Relaxed point defects in BaZrSe3 (Pnma)

Each is one defect in a periodic cell, named by the atoms that it adds and removes. Nearby atoms may have rearranged, and its site needn't be the most stable one. Unless it was free, the lattice is the bulk crystal's, which may come from another functional.

One Se vacancy (Ba12Se35Zr12, charge +2), loosely relaxed in r2SCAN+rVV10:
59
Lattice="-9.0631 -4.0348 0 0 -12.1043 0 0 4.0348 14.9576" pbc="T T T"
Se -3.02 -11.088 0.081
Se -3.034 -7.059 0.063
Se -3.029 -3.029 0.083
Zr -7.609 -15.14 0.909
Zr -7.613 -11.094 0.9
Zr -7.606 -7.081 0.898
Se -0.271 -9.069 1.571
Se -0.272 -5.038 1.579
Se -0.265 -1.018 1.592
Ba -3.963 -13.11 2.579
Ba -3.943 -9.067 2.564
Ba -3.969 -5.036 2.571
Se -6.47 -11.075 3.214
Se -6.475 -7.067 3.215
Se -6.495 -3.031 3.254
Se -1.917 -11.104 4.216
Se -1.928 -7.035 4.227
Se -1.981 -3.029 4.267
Ba -8.45 -13.08 4.764
Ba -8.452 -9.064 4.841
Ba -8.481 -5.079 4.794
Se -4.709 -9.074 5.908
Se -4.795 -5.053 5.951
Se -4.805 -0.997 5.952
Zr -2.966 -11.068 6.51
Zr -2.957 -7.092 6.526
Zr -3.017 -3.02 6.597
Se -7.484 -11.102 7.395
Se -7.487 -7.052 7.4
Se -1.387 -9.115 7.497
Se -1.515 -5.038 7.569
Se -1.44 -0.974 7.55
Zr -6.046 -9.08 8.367
Zr -5.749 -5.347 8.461
Zr -5.75 -0.712 8.462
Se -4.465 -3.019 8.965
Se -4.163 -10.962 9.127
Se -4.161 -7.204 9.13
Ba -0.586 -7.064 10.125
Ba -0.593 -3.03 10.11
Ba -0.722 1.008 10.193
Se -7.151 -5.004 10.561
Se -7.154 -1.054 10.562
Se -7.115 -9.078 10.685
Se -2.635 -5.037 11.719
Se -2.657 -1.042 11.74
Se -2.645 -9.059 11.776
Ba -5.185 -7.056 12.421
Ba -5.19 -3.039 12.36
Ba -5.188 0.998 12.42
Se -8.836 -11.099 13.386
Se -8.836 -7.054 13.369
Se -8.839 -3.029 13.369
Zr -1.515 -5.024 14.032
Zr -1.514 -1.002 14.055
Zr -1.505 3.035 14.08
Se -6.083 -9.082 14.906
Se -6.08 -5.041 14.883
Se -6.092 -1.008 14.885

One Se vacancy (Ba12Se35Zr12, charge +1, atomic moments summing to 0.6 μB), loosely relaxed in r2SCAN+rVV10:
59
Lattice="-9.0631 -4.0348 0 0 -12.1043 0 0 4.0348 14.9576" pbc="T T T"
Se -3.032 -11.089 0.085
Se -3.039 -7.061 0.069
Se -3.035 -3.029 0.087
Zr -7.608 -15.142 0.904
Zr -7.609 -11.093 0.902
Zr -7.604 -7.082 0.9
Se -0.269 -9.069 1.573
Se -0.272 -5.04 1.581
Se -0.264 -1.019 1.595
Ba -3.959 -13.111 2.6
Ba -3.937 -9.067 2.579
Ba -3.963 -5.035 2.592
Se -6.469 -11.072 3.214
Se -6.474 -7.068 3.214
Se -6.499 -3.031 3.25
Se -1.915 -11.103 4.223
Se -1.922 -7.034 4.234
Se -1.971 -3.03 4.273
Ba -8.453 -13.073 4.791
Ba -8.487 -5.086 4.821
Ba -8.449 -9.063 4.89
Se -4.715 -9.07 5.893
Se -4.781 -5.058 5.948
Se -4.8 -1 5.945
Zr -2.98 -11.05 6.53
Zr -2.953 -7.106 6.55
Zr -3.023 -3.022 6.62
Se -7.527 -11.097 7.366
Se -7.511 -7.056 7.378
Se -1.366 -9.134 7.523
Se -1.509 -5.038 7.581
Se -1.444 -0.966 7.56
Zr -6.013 -9.088 8.354
Zr -5.777 -5.372 8.431
Zr -5.78 -0.671 8.429
Se -4.477 -3.01 8.956
Se -4.144 -10.972 9.13
Se -4.149 -7.189 9.125
Ba -0.568 -7.061 10.098
Ba -0.576 -3.027 10.084
Ba -0.709 1.002 10.179
Se -7.146 -5.006 10.574
Se -7.153 -1.055 10.569
Se -7.119 -9.078 10.689
Se -2.628 -5.037 11.719
Se -2.651 -1.042 11.741
Se -2.639 -9.06 11.777
Ba -5.188 -3.036 12.329
Ba -5.189 -7.059 12.391
Ba -5.194 0.997 12.39
Se -8.839 -11.099 13.384
Se -8.84 -7.056 13.375
Se -8.846 -3.027 13.375
Zr -1.519 -5.028 14.031
Zr -1.518 -1.003 14.054
Zr -1.51 3.036 14.081
Se -6.082 -9.084 14.899
Se -6.078 -5.04 14.873
Se -6.088 -1.01 14.879

One Ba vacancy (Ba11Se36Zr12, charge -2), relaxed in r2SCAN+rVV10:
59
Lattice="-9.0631 -4.0348 0 0 -12.1043 0 0 4.0348 14.9576" pbc="T T T"
Se -3.014 -11.081 0.081
Se -3.002 -7.06 0.097
Se -3.028 -3.041 0.081
Zr -7.539 -7.1 0.847
Zr -7.559 -15.181 0.887
Zr -7.554 -11.112 0.898
Se -0.219 -9.081 1.581
Se -0.231 -5.035 1.58
Se -0.257 -1.013 1.582
Ba -3.909 -13.107 2.576
Ba -3.917 -9.063 2.585
Ba -3.92 -5.044 2.587
Se -6.439 -11.099 3.229
Se -6.458 -7.058 3.213
Se -6.451 -3.018 3.224
Se -1.925 -11.089 4.269
Se -1.924 -7.059 4.273
Se -1.937 -3.024 4.265
Ba -8.443 -13.102 4.862
Ba -8.447 -9.069 4.851
Ba -8.448 -5.045 4.854
Se -4.762 -9.081 5.897
Se -4.778 -5.05 5.885
Se -4.78 -1.001 5.884
Zr -3.055 -11.118 6.578
Zr -3.059 -7.059 6.578
Zr -3.08 -3.035 6.587
Se -7.547 -11.08 7.384
Se -7.536 -7.076 7.383
Se -7.561 -3.026 7.359
Se -1.527 -1.016 7.548
Se -1.537 -9.076 7.557
Se -1.529 -5.041 7.551
Zr -6.031 -9.081 8.387
Zr -6.031 -5.006 8.414
Zr -6.035 -1.04 8.413
Se -4.305 -3.024 9.049
Se -4.3 -11.114 9.051
Se -4.306 -7.047 9.054
Ba -0.607 -7.07 10.103
Ba -0.567 -3.028 10.088
Ba -0.644 1.003 10.099
Se -7.078 -9.089 10.722
Se -7.173 -4.979 10.659
Se -7.186 -1.062 10.653
Se -2.531 -4.999 11.725
Se -2.547 -1.074 11.724
Se -2.663 -9.074 11.762
Ba -5.127 -6.873 12.342
Ba -5.125 0.805 12.344
Se -8.832 -11.113 13.391
Se -8.797 -7.059 13.388
Se -8.847 -3.016 13.388
Zr -1.507 -4.999 14.042
Zr -1.503 -1.028 14.031
Zr -1.482 3.016 14.05
Se -6.057 -9.086 14.847
Se -6.055 -5.04 14.903
Se -6.057 -1.019 14.91

One Zr vacancy (Ba12Se36Zr11, charge -4), relaxed in r2SCAN+rVV10:
59
Lattice="-9.0631 -4.0348 0 0 -12.1043 0 0 4.0348 14.9576" pbc="T T T"
Se -3.023 -7.07 0.015
Se -2.935 -11.075 0.106
Se -3.066 -3.048 0.057
Zr -7.537 -11.178 0.833
Zr -7.579 -6.973 0.835
Se -0.235 -5.053 1.535
Se -0.282 -8.921 1.591
Se -0.32 -1.162 1.588
Ba -4.018 -13.151 2.538
Ba -3.872 -9.048 2.518
Ba -4.081 -5.006 2.54
Se -6.415 -11.037 3.213
Se -6.448 -7.113 3.214
Se -6.4 -3.012 3.304
Se -1.945 -11.103 4.259
Se -1.964 -7.023 4.286
Se -1.953 -3.047 4.283
Ba -8.361 -13.14 4.72
Ba -8.367 -4.999 4.717
Ba -8.464 -9.079 4.794
Se -4.752 -9.076 5.897
Se -4.751 -5.054 5.928
Se -4.738 -0.996 5.924
Zr -3.036 -11.09 6.575
Zr -3.041 -7.066 6.593
Zr -3.031 -3.027 6.582
Se -7.552 -11.101 7.372
Se -7.541 -7.063 7.36
Se -7.555 -3.019 7.391
Se -1.496 -9.079 7.571
Se -1.506 -5.044 7.589
Se -1.499 -1.005 7.559
Zr -6.032 -9.084 8.377
Zr -6.034 -5.03 8.354
Zr -6.025 -0.999 8.368
Se -4.313 -11.086 9.075
Se -4.313 -7.068 9.066
Se -4.308 -3.03 9.059
Ba -0.655 -3.021 10.131
Ba -0.667 1.009 10.137
Ba -0.674 -7.082 10.19
Se -7.152 -9.07 10.668
Se -7.149 -5.049 10.664
Se -7.146 -1.019 10.669
Se -2.653 -0.996 11.733
Se -2.633 -9.12 11.811
Se -2.575 -5.031 11.784
Ba -5.087 -7.047 12.401
Ba -5.129 -3.05 12.387
Ba -5.271 1.001 12.551
Se -8.823 -7.015 13.34
Se -8.856 -3.068 13.343
Se -8.781 -11.109 13.379
Zr -1.305 -5.084 14.148
Zr -1.538 -1.006 14.13
Zr -1.338 3.099 14.148
Se -6.012 -8.928 14.808
Se -6.068 -1.16 14.799
Se -6.057 -5.041 14.857

One Zr vacancy (Ba12Se36Zr11, charge -2), loosely relaxed in r2SCAN+rVV10:
59
Lattice="-9.0631 -4.0348 0 0 -12.1043 0 0 4.0348 14.9576" pbc="T T T"
Se -2.883 -11.107 0.075
Se -3.503 -6.639 0.129
Se -3.04 -2.926 0.123
Zr -7.596 -11.176 0.812
Zr -7.591 -7.174 0.946
Se -0.57 -8.74 1.526
Se -9.043 -5.111 1.462
Se -0.292 -5.015 1.555
Ba -3.869 -9.055 2.521
Ba -4.149 -13.095 2.578
Ba -4.031 -4.892 2.809
Se -6.523 -11.02 3.189
Se -6.415 -7.139 3.241
Se -6.467 -2.987 3.267
Se -1.959 -11.133 4.227
Se -1.969 -7.013 4.301
Se -1.92 -2.939 4.279
Ba -8.438 -13.142 4.718
Ba -8.349 -4.99 4.753
Ba -8.494 -9.061 4.864
Se -4.757 -9.085 5.902
Se -4.76 -0.995 5.921
Se -4.758 -5.041 5.966
Zr -3.035 -11.101 6.552
Zr -3.052 -7.086 6.607
Zr -3.02 -3.004 6.581
Se -7.543 -11.099 7.38
Se -7.543 -7.062 7.383
Se -7.54 -3.025 7.401
Se -1.499 -9.09 7.547
Se -1.521 -5.034 7.581
Se -1.495 -1 7.561
Zr -6.025 -9.078 8.393
Zr -6.044 -5.038 8.37
Zr -6.019 -0.987 8.354
Se -4.292 -3.034 9.05
Se -4.303 -11.086 9.068
Se -4.293 -7.072 9.079
Ba -0.636 -7.094 10.108
Ba -0.664 -3.03 10.109
Ba -0.629 0.996 10.08
Se -7.156 -9.06 10.692
Se -7.167 -5.11 10.682
Se -7.126 -1.024 10.677
Se -2.673 -0.974 11.749
Se -2.563 -9.139 11.786
Se -2.534 -5.059 11.842
Ba -5.153 -3.127 12.214
Ba -5.036 -7.086 12.375
Ba -5.2 1.024 12.475
Se -8.636 -11.267 13.323
Se -8.787 -3.074 13.345
Se 0 -2.961 13.404
Zr -1.114 -5.385 14.029
Zr -1.525 -0.857 14.069
Zr -1.353 2.978 14.148
Se -6.128 -8.945 14.787
Se -6.066 -5.101 14.802
Se -5.608 -1.382 14.899

One Zr vacancy (Ba12Se36Zr11, charge -3, atomic moments summing to 0.6 μB), relaxed in r2SCAN+rVV10:
59
Lattice="-9.0631 -4.0348 0 0 -12.1043 0 0 4.0348 14.9576" pbc="T T T"
Se -2.949 -11.07 0.102
Se -2.974 -7.082 0.093
Se -3.045 -3.042 0.066
Zr -7.51 -11.149 0.823
Zr -7.575 -6.978 0.868
Se -0.218 -5.047 1.542
Se -0.267 -8.928 1.579
Se -0.285 -1.147 1.58
Ba -3.991 -13.129 2.541
Ba -3.902 -9.061 2.544
Ba -4.049 -5.014 2.557
Se -6.427 -11.049 3.212
Se -6.449 -7.1 3.231
Se -6.445 -2.993 3.262
Se -1.944 -11.098 4.254
Se -1.97 -7.027 4.27
Se -1.961 -3.044 4.273
Ba -8.404 -5.017 4.746
Ba -8.401 -13.113 4.751
Ba -8.466 -9.077 4.807
Se -4.765 -9.081 5.897
Se -4.774 -5.045 5.904
Se -4.76 -0.999 5.908
Zr -3.042 -11.094 6.569
Zr -3.048 -7.072 6.582
Zr -3.043 -3.029 6.574
Se -7.559 -11.096 7.383
Se -7.553 -7.066 7.37
Se -7.56 -3.019 7.386
Se -1.513 -9.076 7.561
Se -1.522 -5.047 7.57
Se -1.513 -1.007 7.551
Zr -6.035 -9.076 8.381
Zr -6.042 -5.027 8.354
Zr -6.034 -0.993 8.373
Se -4.311 -11.094 9.067
Se -4.312 -7.06 9.057
Se -4.313 -3.029 9.053
Ba -0.649 -3.025 10.117
Ba -0.669 1.003 10.129
Ba -0.666 -7.084 10.178
Se -7.15 -9.074 10.677
Se -7.153 -5.049 10.663
Se -7.15 -1.022 10.678
Se -2.629 -9.125 11.809
Se -2.58 -5.034 11.774
Se -2.647 -1.006 11.757
Ba -5.093 -7.053 12.383
Ba -5.127 -3.058 12.371
Ba -5.254 0.999 12.542
Se -8.833 -7.023 13.339
Se -8.764 -11.116 13.39
Se -8.844 -3.051 13.355
Zr -1.308 -5.12 14.096
Zr -1.501 -0.981 14.122
Zr -1.354 3.093 14.144
Se -6.02 -8.929 14.814
Se -6.045 -5.036 14.849
Se -5.984 -1.181 14.835

One Zr vacancy (Ba12Se36Zr11, charge -1, atomic moments summing to 0.6 μB), loosely relaxed in r2SCAN+rVV10:
59
Lattice="-9.0631 -4.0348 0 0 -12.1043 0 0 4.0348 14.9576" pbc="T T T"
Se -2.859 -11.096 0.077
Se -3.472 -6.642 0.112
Se -2.999 -2.906 0.144
Zr -7.593 -11.18 0.834
Zr -7.558 -7.18 0.968
Se -0.562 -8.737 1.542
Se -8.939 -5.025 1.477
Se -0.272 -5.002 1.563
Ba -4.077 -13.043 2.535
Ba -3.871 -9.054 2.522
Ba -3.937 -4.945 2.778
Se -6.517 -11.054 3.206
Se -6.524 -3.023 3.191
Se -6.399 -7.12 3.265
Se -1.961 -11.132 4.224
Se -1.97 -7.017 4.308
Se -1.944 -2.951 4.264
Ba -8.517 -13.096 4.762
Ba -8.439 -5.063 4.806
Ba -8.483 -9.063 4.865
Se -4.781 -9.089 5.893
Se -4.789 -5.034 5.928
Se -4.806 -1.039 5.86
Zr -3.065 -11.105 6.541
Zr -3.074 -7.095 6.608
Zr -3.032 -3.024 6.577
Se -7.563 -11.104 7.382
Se -7.561 -7.07 7.396
Se -7.56 -3.035 7.372
Se -1.529 -9.102 7.535
Se -1.544 -5.043 7.57
Se -1.537 -1.003 7.556
Zr -6.039 -9.084 8.394
Zr -6.056 -5.041 8.377
Zr -6.042 -0.998 8.35
Se -4.317 -11.112 9.045
Se -4.305 -3.038 9.042
Se -4.309 -7.066 9.073
Ba -0.638 -7.088 10.111
Ba -0.669 -3.031 10.114
Ba -0.632 0.994 10.079
Se -7.149 -9.06 10.697
Se -7.169 -5.106 10.683
Se -7.132 -1.028 10.668
Se -2.556 -9.136 11.797
Se -2.668 -0.961 11.756
Se -2.529 -5.054 11.858
Ba -5.148 -3.12 12.213
Ba -5.036 -7.085 12.389
Ba -5.197 1.027 12.484
Se -8.62 -11.258 13.318
Se -9.037 -6.981 13.412
Se -8.764 -3.054 13.363
Zr -1.088 -5.365 14.025
Zr -1.501 -0.842 14.059
Zr -1.336 3.008 14.132
Se -6.118 -8.961 14.819
Se -6.058 -5.093 14.825
Se -5.573 -1.376 14.915

One interstitial Se atom (Ba12Se37Zr12, charge -2), loosely relaxed in r2SCAN+rVV10:
61
Lattice="-9.0631 -4.0348 0 0 -12.1043 0 0 4.0348 14.9576" pbc="T T T"
Se -2.966 -7.047 0.126
Se -2.969 -3.039 0.144
Zr -7.36 -11.021 0.744
Zr -7.326 -7.104 0.761
Zr -7.837 -15.142 0.974
Se -1.42 -11.125 1.327
Se -0.072 -5.041 1.537
Se -0.041 -8.677 1.613
Se -0.024 -1.438 1.652
Ba -3.955 -13.093 2.57
Ba -3.824 -9.105 2.595
Ba -3.911 -5.019 2.563
Se -6.335 -11.042 3.169
Se -6.298 -7.108 3.18
Se -6.472 -3.023 3.21
Se -1.902 -7.034 4.268
Se -1.914 -3.02 4.275
Se -1.85 -11.106 4.448
Ba -8.382 -13.075 4.832
Ba -8.385 -9.063 4.777
Ba -8.372 -5.072 4.844
Se -4.758 -9.09 5.892
Se -4.76 -5.029 5.873
Se -4.763 -1.006 5.908
Zr -3.031 -7.075 6.564
Zr -3.023 -3.034 6.577
Zr -3.068 -11.12 6.659
Se -7.554 -11.103 7.359
Se -7.564 -7.064 7.37
Se -7.569 -3.002 7.365
Se -1.518 -5.049 7.548
Se -1.527 -9.049 7.581
Se -1.527 -1.026 7.609
Zr -6.056 -9.08 8.332
Zr -6.044 -5.006 8.329
Zr -6.043 -0.997 8.392
Se -4.332 -7.051 9.004
Se -4.309 -3.032 9.042
Se -4.326 -11.083 9.097
Ba -0.67 -3.045 10.141
Ba -0.665 1.041 10.143
Ba -0.737 -7.081 10.161
Se -7.221 -9.167 10.606
Se -7.195 -4.969 10.609
Se -7.139 -0.994 10.686
Se -2.596 -9.113 11.801
Se -2.596 -5.04 11.79
Se -2.575 -0.988 11.785
Ba -5.336 -7.094 12.063
Ba -5.044 -2.998 12.317
Ba -5.102 1.03 12.431
Se -8.779 -11.108 13.365
Se -8.824 -7.092 13.364
Se -8.817 -2.994 13.388
Zr -1.35 -0.999 14.092
Zr -1.556 -5.217 14.303
Zr -1.533 3.163 14.302
Se -3.488 -7.102 14.444
Se -5.921 -5.033 14.664
Se -5.992 -0.965 14.849
Se -6.078 -9.159 14.861

One interstitial Se atom (Ba12Se37Zr12, charge -1, atomic moments summing to 0.7 μB), loosely relaxed in r2SCAN+rVV10:
61
Lattice="-9.0631 -4.0348 0 0 -12.1043 0 0 4.0348 14.9576" pbc="T T T"
Se -2.942 -7.056 0.112
Se -2.949 -3.029 0.136
Zr -7.357 -11.048 0.831
Zr -7.339 -7.116 0.802
Zr -7.887 -15.139 0.993
Se -1.764 -11.144 1.174
Se -0.085 -5.04 1.548
Se -0.086 -8.741 1.632
Se -0.035 -1.365 1.663
Ba -3.911 -5.02 2.575
Ba -3.973 -13.147 2.675
Ba -3.841 -9.048 2.687
Se -6.338 -11.053 3.23
Se -6.325 -7.088 3.211
Se -6.51 -3.03 3.209
Se -1.904 -7.013 4.295
Se -1.91 -3.034 4.288
Se -1.852 -11.107 4.407
Ba -8.392 -9.062 4.815
Ba -8.402 -13.072 4.87
Ba -8.389 -5.071 4.881
Se -4.76 -9.081 5.907
Se -4.768 -5.023 5.882
Se -4.766 -1.007 5.921
Zr -3.059 -11.121 6.639
Zr -3.04 -7.061 6.591
Zr -3.028 -3.034 6.59
Se -7.554 -11.103 7.377
Se -7.548 -7.061 7.388
Se -7.556 -2.997 7.37
Se -1.534 -9.053 7.571
Se -1.52 -5.044 7.563
Se -1.521 -1.016 7.589
Zr -6.039 -9.084 8.338
Zr -6.025 -4.997 8.331
Zr -6.038 -0.992 8.409
Se -4.312 -11.084 9.094
Se -4.335 -7.05 9.053
Se -4.301 -3.022 9.058
Ba -0.728 -7.088 10.122
Ba -0.65 -3.01 10.105
Ba -0.657 1.031 10.098
Se -7.246 -9.196 10.598
Se -7.205 -4.929 10.605
Se -7.134 -0.997 10.703
Se -2.603 -9.16 11.737
Se -2.579 -4.973 11.714
Se -2.58 -0.982 11.795
Ba -5.566 -7.084 12.105
Ba -5.054 -3.012 12.352
Ba -5.126 1.028 12.444
Se -8.703 -11.103 13.388
Se -8.78 -7.079 13.375
Se -8.76 -3.032 13.376
Se -3.193 -7.148 13.939
Zr -1.377 -0.997 14.095
Zr -1.489 -5.14 14.183
Zr -1.447 3.062 14.215
Se -5.821 -5.078 14.814
Se -6.006 -9.111 14.916
Se -6.005 -0.965 14.892

One interstitial Ba atom (Ba13Se36Zr12, charge +2), loosely relaxed in r2SCAN+rVV10:
61
Lattice="-9.0631 -4.0348 0 0 -12.1043 0 0 4.0348 14.9576" pbc="T T T"
Se -2.678 -7.327 0.209
Se -3.207 -3.275 0.228
Zr -7.003 -10.904 0.544
Se -1.891 -10.773 0.754
Zr -8.168 -3.647 0.792
Zr -7.71 -7.237 0.872
Se -0.037 -5.345 1.511
Se -0.568 -1.553 1.702
Ba -0.461 -8.56 2.334
Ba -4.224 -5.058 2.667
Ba -4.229 -9.113 2.781
Ba -3.938 -1.077 2.832
Se -7.011 -2.886 2.999
Se -6.629 -11.25 3.108
Se -6.643 -7.086 3.255
Se -2.099 -6.985 4.348
Se -2.015 -3.154 4.33
Se -1.944 -10.947 4.357
Ba -8.577 -5.041 4.927
Ba -8.498 -9.103 4.961
Ba -8.334 -13.133 5.419
Se -4.921 -4.996 5.917
Se -4.912 -9.078 5.968
Se -4.89 -0.995 5.964
Zr -3.134 -3.041 6.625
Zr -3.151 -11.068 6.659
Zr -3.208 -7.024 6.655
Se -7.624 -7.054 7.458
Se -7.594 -11.054 7.564
Se -1.67 -9.045 7.627
Se -1.625 -5.051 7.583
Se -7.633 -3.031 7.575
Se -1.634 -0.974 7.563
Zr -6.123 -5.022 8.421
Zr -6.117 -9.046 8.491
Zr -5.987 -0.983 8.557
Se -4.371 -7.026 9.077
Se -4.324 -3.046 9.105
Se -4.357 -11.052 9.155
Ba -0.679 -2.954 10.049
Ba -0.705 -7.124 10.062
Ba -0.752 1.042 10.187
Se -7.232 -4.923 10.71
Se -7.277 -9.074 10.773
Se -7.175 -1.028 10.774
Se -2.538 -5.045 11.683
Se -2.836 -9.108 11.755
Se -2.718 -0.982 11.803
Ba -5.209 -6.936 12.092
Ba -5.108 -2.969 12.3
Ba -5.355 -11.01 12.609
Se -0.017 -7.572 13.195
Se -8.695 -6.755 13.265
Se -0.035 1.051 13.472
Zr -1.08 -5.015 13.743
Zr -1.558 -1.007 14.079
Zr -2.045 -9.068 14.201
Se -7.633 -9.333 14.735
Se -4.673 -8.277 14.83
Se -5.761 -4.794 14.78
Se -6.217 -1.153 14.932

One interstitial Zr atom (Ba12Se36Zr13, charge +4), loosely relaxed in r2SCAN+rVV10:
61
Lattice="-9.0631 -4.0348 0 0 -12.1043 0 0 4.0348 14.9576" pbc="T T T"
Se -2.996 -7.019 0.078
Se -3.005 -3.058 0.101
Se -3.179 -11.098 0.156
Zr -7.145 -3.09 0.744
Zr -7.473 -10.935 0.858
Zr -7.462 -7.21 0.855
Se -0.196 -5.035 1.541
Se -0.152 -8.83 1.593
Se -0.137 -1.227 1.583
Zr -1.209 -11.08 1.677
Ba -4.123 -13.205 2.711
Ba -4.098 -8.96 2.698
Ba -3.845 -5.042 2.677
Se -6.483 -11.078 3.185
Se -6.501 -6.995 3.19
Se -6.565 -3.09 3.198
Se -1.948 -11.089 4.13
Se -1.906 -7.09 4.24
Se -1.921 -2.985 4.234
Ba -8.482 -9.066 4.895
Ba -8.401 -13.074 4.963
Ba -8.445 -5.068 4.984
Se -4.797 -9.091 5.889
Se -4.791 -5.045 5.869
Se -4.801 -0.997 5.89
Zr -3.056 -7.064 6.538
Zr -3.059 -3.05 6.539
Zr -3.156 -11.107 6.718
Se -7.522 -11.092 7.411
Se -7.521 -7.062 7.398
Se -7.513 -3.029 7.4
Se -1.536 -9.112 7.483
Se -1.539 -5.043 7.512
Se -1.551 -0.982 7.506
Zr -6.052 -9.042 8.374
Zr -5.968 -5.042 8.381
Zr -6.042 -1.035 8.389
Se -4.262 -7.081 9.031
Se -4.259 -3.018 9.031
Se -4.278 -11.091 9.062
Ba -0.591 -7.071 9.991
Ba -0.595 -3.036 9.99
Ba -0.573 1.01 10.009
Se -7.153 -9.126 10.702
Se -7.138 -5.039 10.663
Se -7.135 -0.978 10.713
Se -2.575 -9.044 11.728
Se -2.577 -5.089 11.73
Se -2.55 -1.01 11.699
Ba -5.182 -7.074 12.195
Ba -5.092 -3.029 12.208
Ba -5.066 1 12.245
Se -8.76 -7.003 13.319
Se -8.757 -3.079 13.321
Se -9.024 -11.099 13.755
Zr -1.456 -4.768 13.941
Zr -1.453 2.756 13.943
Zr -1.48 -1.003 13.995
Se -6.009 -9.041 14.807
Se -5.927 -5.031 14.792
Se -5.951 -1.095 14.794

One interstitial Zr atom (Ba12Se36Zr13, charge +3, atomic moments summing to 0.6 μB), loosely relaxed in r2SCAN+rVV10:
61
Lattice="-9.0631 -4.0348 0 0 -12.1043 0 0 4.0348 14.9576" pbc="T T T"
Se -3.005 -7.022 0.072
Se -3.011 -3.064 0.085
Se -3.097 -11.093 0.167
Zr -7.469 -10.939 0.845
Zr -7.457 -7.179 0.842
Zr -7.25 -3.076 0.751
Se -0.183 -5.036 1.527
Se -0.172 -8.761 1.577
Se -0.166 -1.314 1.574
Zr -1.088 -11.087 1.72
Ba -4.121 -13.186 2.67
Ba -4.07 -8.986 2.67
Ba -3.894 -5.033 2.65
Se -6.477 -11.066 3.192
Se -6.487 -7.02 3.195
Se -6.586 -3.071 3.211
Se -1.916 -11.094 4.169
Se -1.923 -7.074 4.247
Se -1.939 -2.993 4.237
Ba -8.397 -13.063 4.949
Ba -8.483 -9.063 4.877
Ba -8.432 -5.078 4.967
Se -4.789 -9.093 5.888
Se -4.79 -5.046 5.875
Se -4.793 -0.991 5.888
Zr -3.059 -7.065 6.546
Zr -3.063 -3.05 6.543
Zr -3.141 -11.104 6.711
Se -7.526 -11.088 7.414
Se -7.525 -7.063 7.402
Se -7.518 -3.03 7.401
Se -1.531 -9.103 7.497
Se -1.539 -5.043 7.519
Se -1.547 -0.989 7.514
Zr -6.046 -9.043 8.374
Zr -5.973 -5.043 8.387
Zr -6.041 -1.033 8.384
Se -4.267 -7.076 9.042
Se -4.267 -3.017 9.037
Se -4.284 -11.095 9.065
Ba -0.599 -7.071 10.019
Ba -0.599 -3.035 10.005
Ba -0.577 1.005 10.018
Se -7.148 -9.119 10.697
Se -7.135 -5.043 10.669
Se -7.139 -0.983 10.703
Se -2.591 -9.069 11.716
Se -2.589 -5.072 11.719
Se -2.558 -1.01 11.698
Ba -5.164 -7.078 12.234
Ba -5.098 -3.021 12.238
Ba -5.091 0.993 12.295
Se -8.767 -7.013 13.315
Se -8.779 -3.077 13.318
Se -9.008 -11.099 13.661
Zr -1.46 -4.796 13.945
Zr -1.462 2.78 13.948
Zr -1.487 -1.015 14.004
Se -5.988 -9.031 14.802
Se -5.908 -5.034 14.774
Se -5.946 -1.1 14.798

Se in place of one Ba atom (Ba11Se37Zr12, charge +2), loosely relaxed in r2SCAN+rVV10:
60
Lattice="-9.0631 -4.0348 0 0 -12.1043 0 0 4.0348 14.9576" pbc="T T T"
Se -3.133 -7.064 0.009
Se -3.072 -11.076 0.075
Se -3.086 -3.063 0.094
Zr -7.582 -7.048 0.82
Zr -7.616 -15.213 0.86
Zr -7.525 -11.11 0.884
Se -0.293 -1.023 1.551
Se -0.267 -9.074 1.683
Se -0.253 -5.063 1.67
Ba -3.95 -13.117 2.598
Ba -3.994 -9.074 2.633
Ba -4.01 -5.054 2.625
Se -6.484 -11.136 3.237
Se -6.519 -7.059 3.179
Se -6.509 -3.013 3.175
Se -1.87 -3.035 4.196
Se -1.946 -11.107 4.255
Se -1.951 -7.05 4.259
Ba -8.468 -13.123 4.917
Ba -8.416 -9.095 4.882
Ba -8.425 -5.022 4.853
Se -4.754 -9.082 5.928
Se -4.711 -4.961 5.994
Se -4.707 -1.094 5.992
Zr -2.858 -3.025 6.494
Zr -3.035 -11.115 6.555
Zr -3.035 -7.052 6.562
Se -7.527 -11.057 7.414
Se -7.495 -7.104 7.381
Se -7.455 -3.03 7.427
Se -1.522 -9.082 7.552
Se -1.474 -5.043 7.576
Se -1.457 -1.01 7.559
Zr -5.914 -9.087 8.433
Zr -6.092 -5.162 8.422
Zr -6.112 -0.89 8.427
Se -4.255 -11.131 9.087
Se -4.258 -7.042 9.097
Se -4.326 -3.021 9.078
Ba -0.568 -7.111 10.026
Ba -0.385 -3.024 10.031
Ba -0.556 1.031 10.011
Se -7.106 -9.114 10.705
Se -7.083 -4.938 10.736
Se -7.111 -1.088 10.733
Se -3.983 -3.031 11.497
Se -2.658 -9.084 11.725
Se -2.588 -1.109 11.744
Se -2.604 -4.957 11.753
Ba -5.226 -6.988 12.385
Ba -5.207 0.918 12.367
Se -8.962 -11.04 13.337
Se -8.986 -3.102 13.331
Se -8.881 -7.07 13.412
Zr -1.561 3.019 14.039
Zr -1.44 -1.035 14.348
Zr -1.444 -4.989 14.358
Se -6.154 -1.032 14.805
Se -6.108 -9.102 14.869
Se -6.12 -5.046 14.892
